Relaxed structures from a DFT study of these cases:
- a Ga vacancy near the interface of amorphous Al2O3 on amorphous InGaZnO4
- a Ga vacancy with added H near the interface of amorphous Al2O3 on amorphous InGaZnO4

They can include metastable forms and reference structures, such as a clean host or a free molecule. Learned potentials proposed many of the starting structures, and made any amorphous part.

A periodic cell (Al52Ga19In20O158Zn20, charge +2, net moment 1 μB), relaxed in HSE06:
269
Lattice="11 0 0 0 11 0 0 0 25.6374" pbc="T T T"
O 7.576 9.477 0.218
O 0.247 9.904 0.225
Ga 8.287 3.737 0.287
In 2.574 3.943 0.497
O 5.661 7.186 0.588
Zn 6.906 0.237 0.655
Zn 3.531 0.53 0.657
O 8.969 5.309 1.045
In 9.4 9.073 1.043
Ga 5.676 5.312 1.055
In 10.94 6.123 1.117
In 3.558 7.513 1.08
O 1.374 7.706 1.11
O 5.844 3.233 1.161
O 3.825 5.387 1.298
O 3.056 2.188 1.632
O 9.068 2.66 1.595
Zn 10.973 2.876 1.602
O 3.33 9.822 1.618
O 0.389 0.95 1.722
Zn 1.452 9.64 1.811
O 0.906 4.463 2.158
O 5.823 0.288 2.332
Ga 5.791 2.109 2.547
O 9.633 7.511 2.486
O 8.806 10.552 2.497
O 6.369 5.575 2.842
Zn 8.415 5.784 2.886
Ga 10.373 0.285 3.081
O 4.294 7.689 3.072
Ga 2.831 1.986 3.426
Zn 8.835 2.84 3.493
O 0.399 9.707 3.474
In 4.249 9.872 3.508
O 1.059 6.705 3.692
O 7.133 2.083 3.819
O 4.581 2.671 3.858
Zn 4.968 4.682 3.932
Ga 1.326 4.862 3.937
Ga 10.726 7.952 3.906
In 7.375 10.909 4.109
O 2.889 0.353 4.222
O 9.304 4.538 4.214
O 1.637 2.997 4.342
Zn 2.871 7.109 4.255
In 5.994 7.333 4.311
O 6.026 9.388 4.415
O 10.099 1.425 4.497
O 3.194 5.174 4.564
O 7.874 6.899 5.012
Zn 1.569 10.087 5.039
O 2.996 8.817 5.119
Ga 5.708 2.407 5.446
O 6.135 4.22 5.522
Zn 0.088 2.92 5.619
O 8.68 10.079 5.567
O 10.602 8.123 5.689
O 0.811 4.874 5.849
O 6.551 0.878 5.902
In 8.286 5.016 5.911
O 5.045 6.827 6.156
In 2.733 3.986 6.301
In 9.808 0.475 6.524
O 4.119 2.317 6.543
Zn 0.328 6.559 6.649
In 8.662 8.209 6.558
O 0.858 10.675 6.773
Zn 2.712 0.873 6.956
In 3.775 8.209 6.98
O 1.481 2.482 7.129
O 9.747 2.53 7.053
Zn 5.67 5.295 7.258
O 9.439 6.301 7.319
O 4.201 10.342 7.27
O 1.748 7.67 7.505
In 6.403 10.751 7.566
O 7.498 4.421 7.736
O 7.06 8.769 7.83
O 3.928 4.446 8.004
Ga 0.869 9.206 7.968
O 8.401 0.393 8.166
In 8.066 2.537 8.474
Ga 4.364 2.583 8.467
O 6.058 1.855 8.602
O 10.16 9.057 8.66
In 0.239 2.951 8.751
Zn 8.697 5.471 8.946
O 3.254 1.107 9.039
O 4.236 8.367 9.086
Ga 3.837 10.241 9.114
O 5.807 5.9 9.223
O 1.986 9.731 9.414
In 6.283 7.845 9.528
O 10.865 1.097 9.627
O 9.467 3.765 9.609
Ga 4.225 5.17 9.784
O 5.63 10.617 9.835
O 1.663 3.808 9.977
In 9.236 10.926 10.024
Zn 1.575 0.485 10.109
O 8.485 6.994 10.189
Ga 10.091 7.962 10.171
O 4.472 3.316 10.303
Zn 2.615 7.967 10.389
Zn 6.03 1.542 10.616
O 8.013 1.58 10.603
O 0.606 7.125 10.637
O 6.221 9.651 10.732
O 3.127 6.167 10.774
Ga 2.847 2.932 11.15
O 9.767 9.432 11.351
In 1.267 5.332 11.527
O 2.132 1.349 11.704
In 9.22 2.882 11.664
O 6.149 7.051 11.818
O 3.338 9.297 11.888
Zn 8.127 6.347 12.023
O 10.911 3.816 12.232
O 5.272 1.101 12.319
O 8.111 4.525 12.408
Zn 5.077 10.133 12.441
O 2.766 4.096 12.536
O 10.123 1.156 12.839
O 5.736 7.827 12.767
Ga 0.94 1.373 13.083
Ga 9.88 9.073 13.152
O 8.488 7.802 13.316
Ga 2.21 9.35 13.26
O 0.617 8.364 13.48
Ga 5.962 1.998 13.713
O 0.693 5.684 13.694
Zn 3.991 4.37 13.85
O 7.789 2.233 13.891
O 5.823 3.831 13.946
Al 0.033 4.095 13.989
O 1.569 10.89 14.001
Al 7.732 4.085 14.067
O 6.313 10.067 14.151
O 1.001 2.662 14.345
Ga 7 8.363 14.259
Al 0.641 7.062 14.703
O 9.536 9.972 14.701
In 9.304 1.085 14.829
O 9.459 3.973 14.862
O 3.139 9.127 14.932
O 7.425 5.652 15.008
O 4.106 5.799 15.289
O 5.324 1.435 15.405
O 5.676 7.613 15.46
Al 3.714 7.574 15.614
O 2.024 6.855 15.728
O 10.225 7.281 15.72
Al 2.061 10.454 15.696
Al 6.198 10.917 15.715
O 3.143 3.499 15.753
Al 5.814 5.736 15.856
Al 8.666 6.47 16.036
Al 1.381 2.56 16.091
Al 2.407 5.116 16.138
O 0.716 4.317 16.241
O 8.08 8.253 16.184
Al 9.868 9.022 16.21
O 7.829 0.315 16.263
O 2.302 1.07 16.298
O 0.569 9.657 16.337
O 10.537 1.928 16.43
Al 4.62 2.766 16.431
Al 9.821 3.616 16.678
O 5.751 4.134 16.741
O 5.527 9.759 16.86
Al 6.5 8.206 17.048
O 8.062 2.837 17.25
O 8.915 5.163 17.203
O 6.667 6.373 17.433
O 3.935 7.713 17.427
Al 7.271 4.357 17.65
O 2.764 10.176 17.587
Al 7.889 1.185 17.8
O 2.562 5.269 17.889
O 4.303 1.997 17.954
Al 4.217 9.369 17.954
Al 1.016 9.611 18.048
Al 2.652 1.107 18.147
O 1.55 2.603 18.059
O 10.116 9.115 18.364
O 10.314 3.525 18.506
Al 2.713 6.904 18.465
Al 1.143 4.337 18.599
O 1.359 7.999 18.595
O 6.481 0.549 18.665
O 9.342 0.827 18.733
Al 10.895 1.814 18.665
O 0.898 0.216 18.793
O 0.112 5.776 18.836
O 6.784 8.504 18.767
Al 9.464 5.06 19.228
Al 7.216 6.767 19.212
O 8.954 6.857 19.336
Al 10.689 7.444 19.261
O 7.478 4.76 19.36
Al 5.125 1.521 19.494
Al 9.469 10.301 19.606
O 4.569 9.35 19.686
Al 6.39 9.982 19.849
O 3.366 0.855 19.853
O 3.454 6.763 20.037
O 1.847 4.278 20.333
O 0.463 1.908 20.431
O 5.943 6.389 20.384
O 5.991 2.814 20.457
O 8.014 10.204 20.516
Al 0.98 0.188 20.7
Al 6.14 4.621 20.825
Al 4.865 7.759 20.837
O 2.074 9.762 20.821
O 5.577 0.367 20.901
O 9.784 4.722 20.941
O 0.126 7.474 20.976
O 10.471 10.312 21.011
Al 3.756 10.464 20.984
Al 2.935 5.466 21.108
Al 1.283 3.018 21.462
O 6.232 8.801 21.466
O 4.361 4.55 21.645
Al 6.608 1.678 21.825
Al 0.061 5.792 21.824
Al 1.668 8.184 21.776
O 3.614 8.326 22.032
O 8.266 2.357 22.234
O 1.822 6.302 22.185
Al 7.611 9.644 22.152
O 7.187 4.861 22.309
Al 8.876 4.216 22.395
O 0.982 0.457 22.5
O 2.666 2.453 22.482
O 0.435 3.99 22.628
Al 10.606 10.232 22.841
O 3.858 10.968 22.761
Al 4.125 3.343 22.919
O 7.005 0.125 23.012
O 9.075 9.08 22.971
O 5.596 2.385 23.124
O 9.772 5.951 23.072
Al 2.436 0.856 23.299
O 0.767 8.862 23.26
O 5.039 6.501 23.49
Al 6.567 5.782 23.703
Al 4.145 7.955 23.654
Al 5.351 10.874 23.73
Al 9.272 7.467 23.756
Al 8.697 1.725 23.852
O 9.988 0.526 24.148
O 9.312 3.545 24.185
O 7.574 7.184 24.181
O 5.366 9.166 24.242
Al 0.099 3.913 24.322
O 4.044 3.471 24.676
O 2.827 8.065 24.776
O 2.121 0.512 24.95
Al 5.707 2.661 25.017
Al 1.034 8.397 25.003
O 6.663 4.622 25.081
O 5.19 0.828 25.227
O 7.497 1.973 25.159
O 1 5.115 25.205
O 10.265 7.66 25.209
Al 6.551 8.24 25.185
O 0.562 2.549 25.32
Al 0.417 0.728 25.486

A periodic cell (Al52Ga19In20O158Zn20, charge +1, net moment 2 μB), relaxed in HSE06:
269
Lattice="11 0 0 0 11 0 0 0 25.6374" pbc="T T T"
O 7.582 9.48 0.218
O 0.26 9.916 0.236
Ga 8.288 3.744 0.302
In 2.577 3.948 0.488
O 5.681 7.187 0.602
Zn 6.909 0.233 0.686
Zn 3.553 0.534 0.675
Ga 5.677 5.31 1.071
O 8.971 5.317 1.06
In 10.94 6.139 1.121
In 3.57 7.521 1.077
O 1.384 7.713 1.105
In 9.403 9.086 1.054
O 5.856 3.232 1.179
O 3.826 5.397 1.277
O 3.066 2.203 1.632
O 9.06 2.676 1.622
Zn 10.964 2.889 1.617
O 3.325 9.816 1.612
O 0.378 0.965 1.733
Zn 1.45 9.633 1.837
O 0.899 4.479 2.152
O 5.786 0.296 2.327
O 9.621 7.52 2.494
O 8.784 10.567 2.502
Ga 5.778 2.111 2.574
O 6.366 5.572 2.86
Zn 8.413 5.781 2.909
Ga 10.355 0.296 3.089
O 4.291 7.693 3.073
Ga 2.822 2.006 3.425
Zn 8.803 2.851 3.52
O 0.376 9.716 3.483
In 4.236 9.879 3.51
O 1.047 6.729 3.678
O 7.12 2.051 3.848
O 4.573 2.67 3.888
Ga 1.325 4.888 3.924
Ga 10.701 7.96 3.928
Zn 4.986 4.68 3.989
O 2.861 0.357 4.183
In 7.365 10.911 4.166
O 1.617 3.015 4.328
O 9.255 4.542 4.263
Zn 2.864 7.12 4.26
In 5.983 7.34 4.324
O 6.013 9.393 4.408
O 10.081 1.441 4.503
O 3.186 5.184 4.541
Zn 1.559 10.117 5.05
O 7.845 6.911 5.063
O 2.972 8.831 5.106
Ga 5.681 2.4 5.506
Zn 0.034 2.974 5.597
O 6.136 4.206 5.56
O 8.684 10.087 5.588
O 10.547 8.107 5.704
O 0.788 4.902 5.821
O 6.513 0.863 5.969
In 8.224 5.024 5.969
O 5.007 6.848 6.153
In 2.696 3.996 6.278
In 9.779 0.52 6.536
O 4.085 2.352 6.574
In 8.62 8.221 6.625
Zn 0.287 6.563 6.668
O 0.812 10.686 6.77
Zn 2.673 0.91 6.992
O 9.661 2.607 7.031
In 3.757 8.247 6.987
O 1.41 2.503 7.1
O 4.116 10.382 7.231
Zn 5.622 5.432 7.393
O 9.42 6.287 7.374
O 1.723 7.681 7.497
In 6.379 10.752 7.677
O 7.388 4.512 7.821
O 7.048 8.779 7.929
O 3.84 4.525 7.955
Ga 0.868 9.224 7.97
O 8.398 0.44 8.177
In 8.013 2.594 8.498
Ga 4.334 2.673 8.503
O 6.029 1.936 8.632
O 10.15 9.009 8.641
In 0.168 2.982 8.726
O 3.223 1.176 9.031
Zn 8.611 5.512 9.019
O 4.227 8.432 9.067
Ga 3.888 10.34 9.096
O 5.543 6.074 9.342
O 1.976 9.76 9.404
O 10.895 1.087 9.536
O 9.406 3.771 9.64
Ga 3.954 5.279 9.73
In 6.225 8.007 9.793
O 5.615 10.505 9.819
O 1.564 3.793 9.992
In 9.277 10.967 10.012
Zn 1.595 0.521 10.102
O 8.165 7.075 10.133
Ga 9.815 7.954 10.107
O 4.329 3.471 10.262
Zn 2.807 8.135 10.4
Zn 6.059 1.325 10.539
O 2.636 6.278 10.508
O 8.017 1.538 10.616
O 10.546 6.59 11.034
Ga 2.796 2.967 11.167
O 9.716 9.427 11.3
In 1.065 5.253 11.533
O 2.142 1.357 11.712
In 9.174 2.821 11.732
O 6.114 8.533 11.89
O 3.264 9.38 11.851
Zn 8.74 6.266 11.983
Zn 5.096 10.175 12.149
O 5.223 1.128 12.245
O 10.937 3.594 12.32
O 8.161 4.538 12.415
O 4.972 6.14 12.416
O 2.767 4.195 12.509
O 10.124 1.034 12.816
O 4.11 6.862 12.806
Ga 0.921 1.346 13.064
Ga 9.871 9.037 13.102
O 8.504 7.751 13.298
Ga 2.211 9.374 13.277
O 0.643 8.333 13.385
O 0.557 5.624 13.631
Ga 6.786 8.423 13.621
Ga 5.987 1.927 13.661
O 7.816 2.186 13.783
O 5.838 3.764 13.943
Zn 3.967 4.202 13.902
Al 7.741 4.049 14.049
O 1.562 10.882 14.037
Al 0.067 4.01 14.082
O 6.392 10.158 14.075
O 1.058 2.575 14.367
Al 0.668 7.016 14.598
O 9.598 9.952 14.651
In 9.327 1.057 14.811
O 9.457 3.812 14.877
O 3.15 9.112 14.922
O 7.5 5.574 15.017
O 5.775 7.614 15.216
O 4.163 5.752 15.339
O 5.375 1.414 15.385
Al 3.773 7.543 15.535
O 2.077 6.802 15.579
O 10.289 7.237 15.633
O 3.193 3.461 15.739
Al 2.079 10.425 15.725
Al 6.261 10.89 15.652
Al 5.88 5.723 15.794
Al 8.708 6.487 16.011
Al 1.415 2.525 16.106
O 0.748 4.297 16.109
Al 2.455 5.096 16.108
Al 9.914 8.968 16.103
O 7.875 0.318 16.247
O 2.336 1.041 16.326
Al 4.686 2.737 16.42
O 8.265 8.226 16.373
O 0.577 9.632 16.378
O 10.581 1.895 16.481
Al 9.816 3.571 16.689
O 5.802 4.11 16.717
O 5.562 9.728 16.774
Al 6.593 8.223 16.915
O 8.952 5.158 17.186
O 8.101 2.818 17.269
O 6.662 6.396 17.359
O 3.969 7.686 17.355
Al 7.308 4.351 17.613
O 2.806 10.14 17.596
Al 7.925 1.157 17.797
O 4.341 1.986 17.948
O 2.543 5.264 17.859
Al 4.281 9.332 17.907
O 1.592 2.622 18.049
Al 1.041 9.589 18.093
Al 2.684 1.092 18.155
Al 2.768 6.892 18.431
O 10.355 3.53 18.498
O 10.23 9.113 18.53
O 6.506 0.527 18.649
Al 10.927 1.803 18.63
Al 1.163 4.335 18.638
O 1.416 7.964 18.596
O 9.371 0.816 18.747
O 6.752 8.509 18.702
O 0.955 0.228 18.799
O 0.131 5.775 18.87
Al 7.221 6.793 19.146
Al 9.474 5.072 19.218
O 7.488 4.764 19.322
O 8.96 6.858 19.329
Al 10.711 7.454 19.282
Al 5.16 1.515 19.487
Al 9.506 10.305 19.647
O 4.579 9.348 19.664
Al 6.411 9.967 19.82
O 3.396 0.867 19.862
O 3.5 6.741 20.007
O 1.884 4.275 20.346
O 0.493 1.926 20.419
O 5.979 6.396 20.357
O 6.022 2.811 20.455
O 8.027 10.178 20.508
Al 1.001 0.212 20.713
Al 6.176 4.631 20.799
Al 4.888 7.76 20.805
O 2.083 9.773 20.832
O 5.606 0.36 20.891
O 9.791 4.725 20.939
O 0.134 7.485 21.002
Al 3.778 10.464 20.971
Al 2.968 5.474 21.104
O 10.478 10.376 21.064
Al 1.309 3.016 21.472
O 6.242 8.795 21.456
O 4.396 4.56 21.641
Al 6.627 1.676 21.825
Al 0.075 5.795 21.821
Al 1.678 8.194 21.783
O 3.633 8.309 22.015
Al 7.622 9.638 22.145
O 8.284 2.357 22.243
O 1.844 6.304 22.174
O 7.205 4.864 22.304
Al 8.892 4.216 22.395
O 1.014 0.49 22.516
O 2.698 2.466 22.49
O 0.447 3.989 22.63
O 3.88 10.965 22.758
Al 4.158 3.356 22.918
Al 10.626 10.259 22.865
O 7.019 0.121 23.009
O 9.086 9.087 22.98
O 5.62 2.387 23.127
O 9.792 5.953 23.079
Al 2.473 0.869 23.311
O 0.786 8.882 23.271
O 5.051 6.492 23.512
Al 4.159 7.95 23.643
Al 6.581 5.775 23.705
Al 5.37 10.869 23.732
Al 9.286 7.472 23.757
Al 8.71 1.734 23.864
O 10.007 0.541 24.164
O 9.322 3.552 24.194
O 7.588 7.178 24.183
O 5.381 9.159 24.237
Al 0.106 3.925 24.325
O 4.063 3.473 24.678
O 2.842 8.07 24.768
O 2.142 0.53 24.962
Al 5.722 2.66 25.027
Al 1.049 8.41 25.01
O 6.672 4.617 25.088
O 5.203 0.826 25.225
O 7.511 1.974 25.171
O 1.005 5.131 25.202
O 10.273 7.675 25.214
Al 6.564 8.234 25.187
O 0.576 2.567 25.334
Al 0.438 0.743 25.502

A periodic cell (Al52Ga19In20O158Zn20, net moment 1 μB), relaxed in HSE06:
269
Lattice="11 0 0 0 11 0 0 0 25.6374" pbc="T T T"
O 7.578 9.474 0.24
O 0.261 9.904 0.238
Ga 8.274 3.725 0.281
In 2.58 3.936 0.489
Zn 6.827 0.215 0.615
O 5.69 7.171 0.601
Zn 3.616 0.503 0.698
O 8.973 5.305 1.011
Ga 5.677 5.295 1.079
In 10.943 6.119 1.1
In 3.58 7.518 1.082
O 1.383 7.687 1.094
In 9.402 9.076 1.089
O 5.876 3.225 1.174
O 3.825 5.393 1.283
O 3.071 2.199 1.615
O 9.038 2.663 1.597
Zn 10.944 2.865 1.617
O 3.336 9.743 1.586
O 0.391 0.949 1.723
Zn 1.468 9.611 1.825
O 5.556 0.323 2.123
O 0.88 4.457 2.158
O 9.668 7.473 2.492
Ga 5.775 2.071 2.555
O 8.846 10.467 2.635
O 6.386 5.564 2.863
Zn 8.425 5.73 2.857
Ga 10.419 0.275 3.113
O 4.374 7.696 3.082
Ga 2.868 1.976 3.407
Zn 8.782 2.79 3.507
O 0.445 9.686 3.496
In 4.348 9.889 3.451
O 1.136 6.705 3.694
O 7.106 1.908 3.833
O 4.608 2.654 3.892
Ga 1.34 4.846 3.925
Ga 10.768 7.916 3.912
Zn 5.026 4.673 4.023
O 2.925 0.318 4.141
O 9.195 4.513 4.215
O 1.659 2.96 4.321
Zn 2.951 7.102 4.294
In 6.073 7.386 4.318
O 6.175 9.459 4.322
O 10.039 1.465 4.429
In 7.628 10.914 4.443
O 3.208 5.149 4.553
Zn 1.656 10.058 5.031
O 7.899 6.945 5.112
O 3.116 8.825 5.121
Ga 5.72 2.337 5.513
Zn 0.039 2.757 5.581
O 6.174 4.147 5.566
O 10.613 8.042 5.684
O 0.756 4.787 5.788
In 8.245 5.027 5.944
O 8.852 10.14 5.934
O 6.648 0.895 6.122
O 5.093 6.803 6.125
In 2.688 3.909 6.237
O 4.099 2.281 6.548
Zn 0.355 6.482 6.61
In 8.728 8.177 6.721
O 1 10.573 6.811
Zn 2.732 0.816 6.995
In 3.899 8.217 7.002
O 1.424 2.419 7.089
O 9.698 2.445 7.128
In 9.976 0.326 7.183
O 4.241 10.336 7.292
Zn 5.648 5.361 7.374
O 9.494 6.209 7.352
O 1.875 7.531 7.41
O 7.438 4.493 7.809
In 6.455 10.723 7.818
O 3.835 4.47 7.924
Ga 1.029 9.044 7.94
O 7.06 8.714 7.96
Ga 4.306 2.638 8.479
In 8.001 2.571 8.513
O 10.27 8.845 8.48
O 8.369 0.373 8.569
O 6.01 1.959 8.647
In 0.197 2.966 8.71
O 3.216 1.135 9.011
Zn 8.664 5.506 8.994
O 4.3 8.392 9.111
Ga 3.919 10.297 9.151
O 10.871 0.937 9.318
O 5.556 5.995 9.329
O 2.031 9.669 9.391
O 9.447 3.78 9.63
Ga 3.938 5.252 9.695
In 6.262 7.913 9.819
O 5.596 10.564 9.927
Zn 1.583 0.438 10.02
O 1.541 3.796 9.99
O 8.226 7.077 10.097
Ga 9.862 8.004 10.05
O 4.295 3.439 10.261
O 2.611 6.264 10.43
In 9.287 0.264 10.528
Zn 2.957 8.095 10.532
Zn 5.948 1.461 10.565
O 7.889 1.791 10.729
O 10.581 6.66 11.041
Ga 2.758 2.96 11.173
O 9.765 9.427 11.284
In 1.078 5.292 11.544
O 2.033 1.357 11.614
In 9.125 3.081 11.707
O 3.272 9.548 11.777
O 6.109 8.481 11.888
Zn 8.78 6.388 11.98
Zn 5.153 10.204 12.096
O 5.175 1.184 12.281
O 10.928 3.644 12.332
O 10.062 1.01 12.542
O 2.732 4.172 12.527
O 8.123 4.705 12.453
O 4.241 6.615 12.691
Ga 0.861 1.287 12.993
Ga 9.925 9.026 13.093
O 8.509 7.811 13.311
Ga 2.31 9.325 13.272
O 0.671 8.335 13.402
O 3.536 7.395 13.454
Zn 4.189 4.683 13.558
O 0.564 5.64 13.634
Ga 6.748 8.402 13.627
Ga 5.956 2.014 13.661
O 7.811 2.248 13.78
O 5.869 3.854 13.895
O 6.365 10.156 14.046
O 1.5 10.84 13.959
Al 0.071 4.029 14.114
Al 7.736 4.123 14.067
O 0.88 2.462 14.351
Al 0.675 7.022 14.616
O 9.606 10.032 14.59
In 9.298 1.12 14.79
O 9.431 3.851 14.868
O 3.1 9.199 15.009
O 7.484 5.614 15.054
O 5.775 7.619 15.217
O 5.37 1.46 15.366
O 4.151 5.711 15.372
Al 3.733 7.53 15.397
O 2.041 6.789 15.643
O 10.259 7.278 15.605
Al 6.229 10.913 15.616
Al 1.982 10.444 15.679
O 3.103 3.419 15.77
Al 5.857 5.745 15.827
O 0.709 4.285 16.029
Al 8.693 6.522 16.036
Al 9.871 9.014 16.04
Al 1.409 2.529 16.072
Al 2.468 5.068 16.078
O 7.851 0.337 16.214
O 2.274 1.025 16.308
Al 4.626 2.765 16.393
O 8.243 8.272 16.366
O 0.505 9.672 16.388
O 10.526 1.9 16.48
Al 9.799 3.587 16.681
O 5.78 4.117 16.722
O 5.546 9.762 16.762
Al 6.559 8.248 16.903
O 8.946 5.178 17.192
O 8.084 2.835 17.255
O 3.961 7.691 17.291
O 6.66 6.415 17.369
Al 7.292 4.361 17.611
O 2.759 10.165 17.639
Al 7.908 1.17 17.772
O 2.512 5.246 17.84
O 4.31 1.974 17.918
Al 4.232 9.336 17.853
O 1.553 2.617 18.036
Al 2.65 1.084 18.136
Al 1.009 9.599 18.098
Al 2.751 6.896 18.354
O 10.338 3.543 18.49
O 6.493 0.548 18.632
Al 10.901 1.812 18.627
Al 1.155 4.331 18.647
O 1.395 7.962 18.564
O 10.224 9.122 18.581
O 9.341 0.832 18.746
O 6.74 8.526 18.692
O 0.909 0.237 18.812
O 0.124 5.775 18.888
Al 7.212 6.815 19.141
Al 9.462 5.081 19.214
O 7.477 4.773 19.32
O 8.95 6.865 19.326
Al 10.705 7.463 19.283
Al 5.135 1.532 19.457
O 4.557 9.363 19.628
Al 9.494 10.327 19.655
Al 6.389 9.987 19.791
O 3.362 0.897 19.855
O 3.484 6.749 19.948
O 1.889 4.264 20.338
O 5.966 6.412 20.346
O 0.472 1.94 20.427
O 6.005 2.826 20.426
O 8.005 10.184 20.491
Al 0.981 0.225 20.717
Al 6.165 4.644 20.784
Al 4.86 7.778 20.757
O 2.064 9.776 20.824
O 5.581 0.378 20.864
O 9.78 4.727 20.935
Al 3.755 10.486 20.929
O 0.118 7.494 21.005
Al 2.961 5.491 21.062
O 10.449 10.409 21.084
O 6.21 8.812 21.438
Al 1.313 3.016 21.472
O 4.384 4.58 21.617
Al 6.61 1.69 21.797
Al 0.065 5.797 21.813
Al 1.668 8.194 21.774
O 3.616 8.275 21.998
O 1.835 6.3 22.147
Al 7.608 9.634 22.121
O 8.275 2.353 22.222
O 7.2 4.872 22.29
Al 8.882 4.21 22.384
O 1.017 0.492 22.524
O 2.7 2.469 22.494
O 0.446 3.991 22.623
O 3.864 10.947 22.721
Al 4.151 3.384 22.905
Al 10.616 10.261 22.871
O 7.002 0.12 22.977
O 9.066 9.083 22.97
O 5.623 2.434 23.091
O 9.788 5.954 23.076
Al 2.48 0.866 23.317
O 0.775 8.879 23.269
O 5.042 6.47 23.529
Al 4.15 7.927 23.629
Al 6.579 5.769 23.7
Al 5.355 10.84 23.677
Al 8.706 1.724 23.843
Al 9.28 7.474 23.754
O 9.999 0.531 24.159
O 9.318 3.538 24.173
O 7.583 7.174 24.179
O 5.378 9.143 24.226
Al 0.104 3.906 24.316
O 4.064 3.491 24.667
O 2.836 8.051 24.756
O 2.167 0.52 24.972
Al 5.719 2.668 24.994
Al 1.046 8.399 25.006
O 5.182 0.838 25.129
O 7.498 1.961 25.14
O 6.67 4.604 25.072
O 1.009 5.109 25.195
O 10.262 7.675 25.214
Al 6.563 8.226 25.187
O 0.568 2.55 25.326
Al 0.459 0.728 25.503
